Relaxed structures from a DFT study of TiCpCl3 adsorbed on Si-terminated TiSi(210) (axes b < c < a)

They can include metastable forms and reference structures, such as a clean host or a free molecule. Learned potentials proposed many of the starting structures, and made any amorphous part.

A slab (C5Cl3H5Si32Ti33), relaxed in rev-vdW-DF2 with the first 36 atoms held:
78
Lattice="10.9641 0 0 -4.5495 8.8918 0 0 0 27.5" pbc="T T F"
Si -0.157 1.901 6
Si 4.657 3.206 6
Si -2.432 6.347 6
Si 2.382 7.652 6
Ti 2.087 3.151 6.142
Ti 6.984 4.295 6.142
Ti -0.188 7.597 6.142
Ti 4.709 8.741 6.142
Ti 1.447 0.019 6.636
Ti 6.344 1.162 6.636
Ti -0.828 4.465 6.636
Ti 4.069 5.608 6.636
Si 3.774 1.107 6.778
Si 8.588 2.413 6.778
Si 1.499 5.553 6.778
Si 6.313 6.859 6.778
Si 8.401 0.67 8.426
Si 2.251 1.975 8.426
Si 6.126 5.116 8.426
Si -0.024 6.421 8.426
Ti -0.319 1.92 8.568
Ti 4.578 3.064 8.568
Ti -2.594 6.366 8.568
Ti 2.303 7.51 8.568
Ti 7.73 3.234 9.062
Ti 1.663 4.377 9.062
Ti 5.455 7.68 9.062
Ti -0.612 8.823 9.062
Si 6.182 1.181 9.204
Si -0.907 4.322 9.204
Si 3.907 5.627 9.204
Si -3.182 8.768 9.204
Si -0.155 0.744 10.852
Si 3.72 3.885 10.852
Si -2.43 5.19 10.852
Si 1.445 8.331 10.852
Ti 8.237 0.697 11.036
Ti 2.171 1.823 11.018
Ti 5.954 5.137 11.022
Ti -0.099 6.272 11.028
Ti 5.32 2.011 11.505
Ti -0.749 3.142 11.486
Ti 3.05 6.442 11.494
Ti -3.008 7.587 11.488
Si 7.623 3.135 11.621
Si 1.519 4.34 11.608
Si 5.361 7.57 11.671
Si -0.758 8.82 11.664
Ti 3.587 3.929 13.341
Ti -2.453 5.053 13.326
Ti 1.326 8.371 13.349
Ti -0.242 0.618 13.494
Si 1.317 2.712 13.463
Si 6.184 3.933 13.496
Si -0.897 7.149 13.469
Si 3.874 8.357 13.464
Ti 0.662 5.241 13.748
Ti 7.87 1.905 13.771
Ti 2.931 0.811 13.979
Ti 5.551 6.359 13.965
Si -3.157 7.543 14.029
Si -0.922 3.208 14.116
Si 2.897 6.29 14.13
Si 5.269 1.851 14.163
Cl 10.39 0.832 16.185
Cl 2.546 1.161 16.277
H -1.849 5.275 16.321
Cl 5.268 6.64 16.309
Ti -3.555 7.944 16.415
H -0.549 7.579 16.855
C -2.161 6.039 17.033
C -1.467 7.238 17.329
H 6.903 5.205 17.84
C 7.647 5.994 17.844
C -2.19 7.923 18.348
C -3.345 7.166 18.653
H -1.919 8.878 18.787
H 6.846 7.43 19.372

A slab (C5Cl3H5Si32Ti33), relaxed in rev-vdW-DF2 with the first 36 atoms held:
78
Lattice="10.9641 0 0 -4.5495 8.8918 0 0 0 27.5" pbc="T T F"
Si -0.157 1.901 6
Si 4.657 3.206 6
Si -2.432 6.347 6
Si 2.382 7.652 6
Ti 2.087 3.151 6.142
Ti 6.984 4.295 6.142
Ti -0.188 7.597 6.142
Ti 4.709 8.741 6.142
Ti 1.447 0.019 6.636
Ti 6.344 1.162 6.636
Ti -0.828 4.465 6.636
Ti 4.069 5.608 6.636
Si 3.774 1.107 6.778
Si 8.588 2.413 6.778
Si 1.499 5.553 6.778
Si 6.313 6.859 6.778
Si 8.401 0.67 8.426
Si 2.251 1.975 8.426
Si 6.126 5.116 8.426
Si -0.024 6.421 8.426
Ti -0.319 1.92 8.568
Ti 4.578 3.064 8.568
Ti -2.594 6.366 8.568
Ti 2.303 7.51 8.568
Ti 7.73 3.234 9.062
Ti 1.663 4.377 9.062
Ti 5.455 7.68 9.062
Ti -0.612 8.823 9.062
Si 6.182 1.181 9.204
Si -0.907 4.322 9.204
Si 3.907 5.627 9.204
Si -3.182 8.768 9.204
Si -0.155 0.744 10.852
Si 3.72 3.885 10.852
Si -2.43 5.19 10.852
Si 1.445 8.331 10.852
Ti 8.23 0.698 11.041
Ti 2.167 1.823 11.028
Ti 5.959 5.13 11.017
Ti -0.103 6.267 11.02
Ti 5.316 2.002 11.492
Ti -0.747 3.145 11.484
Ti 3.06 6.452 11.524
Ti -3.002 7.577 11.466
Si 1.517 4.344 11.608
Si -0.76 8.8 11.606
Si 7.622 3.131 11.653
Si 5.377 7.57 11.667
Ti 3.562 3.928 13.346
Ti -2.486 5.09 13.329
Ti 1.289 8.392 13.364
Si 3.85 8.366 13.402
Si 1.287 2.722 13.501
Si 6.155 3.927 13.474
Si -0.952 7.168 13.492
Ti -0.259 0.6 13.566
Ti 2.905 0.805 13.748
Ti 0.63 5.248 13.728
Ti 7.818 1.895 13.898
Ti 5.556 6.341 13.925
Si 5.138 1.875 14.133
Si -0.944 3.235 14.108
Si -3.168 7.577 14.084
Si 2.895 6.327 14.201
Ti 3.898 8.223 16.072
Cl 10.622 0.546 16.153
Cl 7.878 1.904 16.216
Cl 5.679 6.33 16.258
H 0.98 6.944 16.441
C 1.815 7.292 17.044
H 3.106 5.474 17.248
H 5.848 0.539 17.345
C 2.926 6.521 17.474
C 1.974 8.602 17.532
C 3.749 7.359 18.282
C 3.175 8.646 18.305
H 8.127 0.628 18.809
H 4.676 7.065 18.767

A slab (C5Cl3H5Si32Ti33), relaxed in rev-vdW-DF2 with the first 36 atoms held:
78
Lattice="10.9641 0 0 -4.5495 8.8918 0 0 0 27.5" pbc="T T F"
Si -0.157 1.901 6
Si 4.657 3.206 6
Si -2.432 6.347 6
Si 2.382 7.652 6
Ti 2.087 3.151 6.142
Ti 6.984 4.295 6.142
Ti -0.188 7.597 6.142
Ti 4.709 8.741 6.142
Ti 1.447 0.019 6.636
Ti 6.344 1.162 6.636
Ti -0.828 4.465 6.636
Ti 4.069 5.608 6.636
Si 3.774 1.107 6.778
Si 8.588 2.413 6.778
Si 1.499 5.553 6.778
Si 6.313 6.859 6.778
Si 8.401 0.67 8.426
Si 2.251 1.975 8.426
Si 6.126 5.116 8.426
Si -0.024 6.421 8.426
Ti -0.319 1.92 8.568
Ti 4.578 3.064 8.568
Ti -2.594 6.366 8.568
Ti 2.303 7.51 8.568
Ti 7.73 3.234 9.062
Ti 1.663 4.377 9.062
Ti 5.455 7.68 9.062
Ti -0.612 8.823 9.062
Si 6.182 1.181 9.204
Si -0.907 4.322 9.204
Si 3.907 5.627 9.204
Si -3.182 8.768 9.204
Si -0.155 0.744 10.852
Si 3.72 3.885 10.852
Si -2.43 5.19 10.852
Si 1.445 8.331 10.852
Ti 8.237 0.697 11.036
Ti 2.171 1.823 11.017
Ti 5.954 5.137 11.022
Ti -0.098 6.272 11.028
Ti 5.321 2.011 11.505
Ti -0.749 3.142 11.486
Ti 3.05 6.442 11.494
Ti -3.008 7.587 11.487
Si 7.624 3.135 11.62
Si 1.519 4.34 11.608
Si 5.36 7.57 11.671
Si -0.758 8.82 11.664
Ti 3.588 3.929 13.341
Ti -2.453 5.052 13.326
Ti 1.327 8.37 13.349
Ti -0.242 0.618 13.493
Si 1.318 2.712 13.464
Si 6.184 3.932 13.495
Si -0.898 7.148 13.468
Si 3.874 8.356 13.464
Ti 0.662 5.241 13.749
Ti 7.871 1.904 13.77
Ti 2.933 0.811 13.98
Ti 5.551 6.358 13.965
Si -3.158 7.542 14.028
Si -0.921 3.206 14.117
Si 2.897 6.289 14.13
Si 5.27 1.851 14.163
Cl 10.395 0.83 16.186
Cl 2.551 1.156 16.279
H -1.894 5.245 16.29
Cl 5.27 6.641 16.309
Ti -3.551 7.94 16.415
H -0.545 7.527 16.794
C -2.179 6.014 17.007
C -1.458 7.202 17.288
C 7.647 5.989 17.843
H 6.89 5.212 17.858
C -2.147 7.898 18.322
C -3.309 7.161 18.651
H -1.85 8.848 18.756
H 6.904 7.438 19.387

A slab (C5Cl3H5Si32Ti33), relaxed in rev-vdW-DF2 with the first 36 atoms held:
78
Lattice="10.9641 0 0 -4.5495 8.8918 0 0 0 27.5" pbc="T T F"
Si -0.157 1.901 6
Si 4.657 3.206 6
Si -2.432 6.347 6
Si 2.382 7.652 6
Ti 2.087 3.151 6.142
Ti 6.984 4.295 6.142
Ti -0.188 7.597 6.142
Ti 4.709 8.741 6.142
Ti 1.447 0.019 6.636
Ti 6.344 1.162 6.636
Ti -0.828 4.465 6.636
Ti 4.069 5.608 6.636
Si 3.774 1.107 6.778
Si 8.588 2.413 6.778
Si 1.499 5.553 6.778
Si 6.313 6.859 6.778
Si 8.401 0.67 8.426
Si 2.251 1.975 8.426
Si 6.126 5.116 8.426
Si -0.024 6.421 8.426
Ti -0.319 1.92 8.568
Ti 4.578 3.064 8.568
Ti -2.594 6.366 8.568
Ti 2.303 7.51 8.568
Ti 7.73 3.234 9.062
Ti 1.663 4.377 9.062
Ti 5.455 7.68 9.062
Ti -0.612 8.823 9.062
Si 6.182 1.181 9.204
Si -0.907 4.322 9.204
Si 3.907 5.627 9.204
Si -3.182 8.768 9.204
Si -0.155 0.744 10.852
Si 3.72 3.885 10.852
Si -2.43 5.19 10.852
Si 1.445 8.331 10.852
Ti 8.234 0.694 11.04
Ti 2.193 1.812 10.999
Ti 5.953 5.162 11.017
Ti -0.103 6.263 11.029
Ti 5.319 1.996 11.504
Ti -0.737 3.14 11.488
Ti 3.05 6.472 11.482
Ti -3.024 7.586 11.501
Si 7.638 3.119 11.641
Si 1.531 4.364 11.601
Si -0.76 8.779 11.618
Si 5.355 7.577 11.687
Si 1.335 2.671 13.344
Si 6.054 3.929 13.308
Ti 1.298 8.35 13.327
Ti -0.19 0.627 13.356
Ti -2.515 5.021 13.421
Ti 3.525 3.942 13.471
Si -0.982 7.137 13.508
Si 3.896 8.447 13.521
Ti 2.928 0.77 13.77
Ti 0.668 5.247 13.763
Ti 7.861 2.049 13.926
Ti 5.551 6.329 13.992
Si -0.774 3.124 14.137
Si 2.89 6.403 14.104
Si 5.258 1.792 14.176
Si -3.207 7.636 14.176
Cl 7.943 3.883 15.717
Cl 3.064 3.84 15.929
Ti 5.477 3.431 16.156
Cl 5.531 5.917 16.38
H 4.752 0.478 16.88
H 7.359 1.15 17.027
C 5.154 1.369 17.356
C 6.528 1.722 17.437
C 4.413 2.362 18.04
H 3.334 2.382 18.152
C 6.625 2.933 18.175
H 7.54 3.471 18.403
C 5.315 3.34 18.53
H 5.049 4.244 19.07

A slab (C5Cl3H5Si32Ti33), relaxed in rev-vdW-DF2 with the first 36 atoms held:
78
Lattice="10.9641 0 0 -4.5495 8.8918 0 0 0 27.5" pbc="T T F"
Si -0.157 1.901 6
Si 4.657 3.206 6
Si -2.432 6.347 6
Si 2.382 7.652 6
Ti 2.087 3.151 6.142
Ti 6.984 4.295 6.142
Ti -0.188 7.597 6.142
Ti 4.709 8.741 6.142
Ti 1.447 0.019 6.636
Ti 6.344 1.162 6.636
Ti -0.828 4.465 6.636
Ti 4.069 5.608 6.636
Si 3.774 1.107 6.778
Si 8.588 2.413 6.778
Si 1.499 5.553 6.778
Si 6.313 6.859 6.778
Si 8.401 0.67 8.426
Si 2.251 1.975 8.426
Si 6.126 5.116 8.426
Si -0.024 6.421 8.426
Ti -0.319 1.92 8.568
Ti 4.578 3.064 8.568
Ti -2.594 6.366 8.568
Ti 2.303 7.51 8.568
Ti 7.73 3.234 9.062
Ti 1.663 4.377 9.062
Ti 5.455 7.68 9.062
Ti -0.612 8.823 9.062
Si 6.182 1.181 9.204
Si -0.907 4.322 9.204
Si 3.907 5.627 9.204
Si -3.182 8.768 9.204
Si -0.155 0.744 10.852
Si 3.72 3.885 10.852
Si -2.43 5.19 10.852
Si 1.445 8.331 10.852
Ti 8.228 0.693 11.02
Ti 2.174 1.819 11.041
Ti 5.952 5.135 11.028
Ti -0.11 6.278 11.018
Ti 5.323 1.996 11.488
Ti -0.731 3.153 11.524
Ti 3.048 6.469 11.467
Ti -3.021 7.583 11.489
Si 7.619 3.134 11.608
Si 5.352 7.573 11.606
Si 1.529 4.378 11.666
Si -0.758 8.794 11.652
Ti -2.49 5.039 13.346
Ti 1.328 8.348 13.329
Ti -0.201 0.584 13.366
Si 1.281 2.674 13.402
Si 6.169 3.897 13.502
Si -0.971 7.141 13.477
Si 3.913 8.371 13.493
Ti 3.541 3.887 13.569
Ti 7.832 1.886 13.727
Ti 5.56 6.33 13.745
Ti 2.904 0.784 13.898
Ti 0.638 5.241 13.924
Si 5.278 1.79 14.111
Si 2.947 6.338 14.084
Si -3.233 7.521 14.132
Si -0.934 3.095 14.201
Ti 1.189 2.794 16.071
Cl 2.944 0.828 16.216
Cl 3.451 3.847 16.151
Cl 0.701 5.344 16.257
H 9.421 1.16 16.437
C -0.778 1.641 17.041
H -1.51 3.748 17.236
H -3.888 8.871 17.356
C 0.379 1.011 17.537
C -0.762 2.994 17.467
C 1.11 1.967 18.308
C 0.395 3.181 18.279
H 2.054 1.79 18.816
H 0.691 4.108 18.762
